Relaxed crystal structures

Ni(BF4)F (C2/c), relaxed in r2SCAN:
{"group": "C2/c", "cell": {"a": 7.333, "b": 7.055, "c": 7.173, "beta": 119.53}, "sites": [["Ni", "4a", 0, 0, 0], ["B", "4e", 0, 0.3937, 0.25], ["F", "4e", 0, 0.9097, 0.25], ["F", "8f", 0.0102, 0.2798, 0.4158], ["F", "8f", 0.1772, 0.4902, 0.8315]]}

Na2Mn3O7 (P-1), relaxed in r2SCAN:
{"group": "P-1", "cell": {"a": 6.631, "b": 6.77, "c": 7.509, "alpha": 104.49, "beta": 108.29, "gamma": 111.48}, "sites": [["Na", "2i", 0.1628, 0.1728, 0.4317], ["Na", "2i", 0.246, 0.3132, 0.0182], ["Mn", "2i", 0.1411, 0.6391, 0.4171], ["Mn", "2i", 0.2785, 0.7804, 0.859], ["Mn", "2i", 0.422, 0.9181, 0.2777], ["O", "2i", 0.0484, 0.3558, 0.219], ["O", "2i", 0.1111, 0.7998, 0.2553], ["O", "2i", 0.191, 0.5123, 0.6317], ["O", "2i", 0.2367, 0.9131, 0.6552], ["O", "2i", 0.3745, 0.682, 0.0611], ["O", "2i", 0.3752, 0.0547, 0.0881], ["O", "2i", 0.4713, 0.7936, 0.4792]]}

Ba3Fe2O6 (R-3), relaxed in r2SCAN:
{"group": "R-3", "cell": {"a": 11.893, "c": 14.766}, "sites": [["Ba", "3a", 0, 0, 0], ["Ba", "6c", 0, 0, 0.2558], ["Ba", "9e", 0.5, 0, 0], ["Ba", "9d", 0.5, 0, 0.5], ["Fe", "18f", 0.1556, 0.8455, 0.5615], ["O", "18f", 0.2623, 0.0076, 0.5088], ["O", "18f", 0.1024, 0.8709, 0.674], ["O", "18f", 0.2492, 0.7637, 0.5355]]}
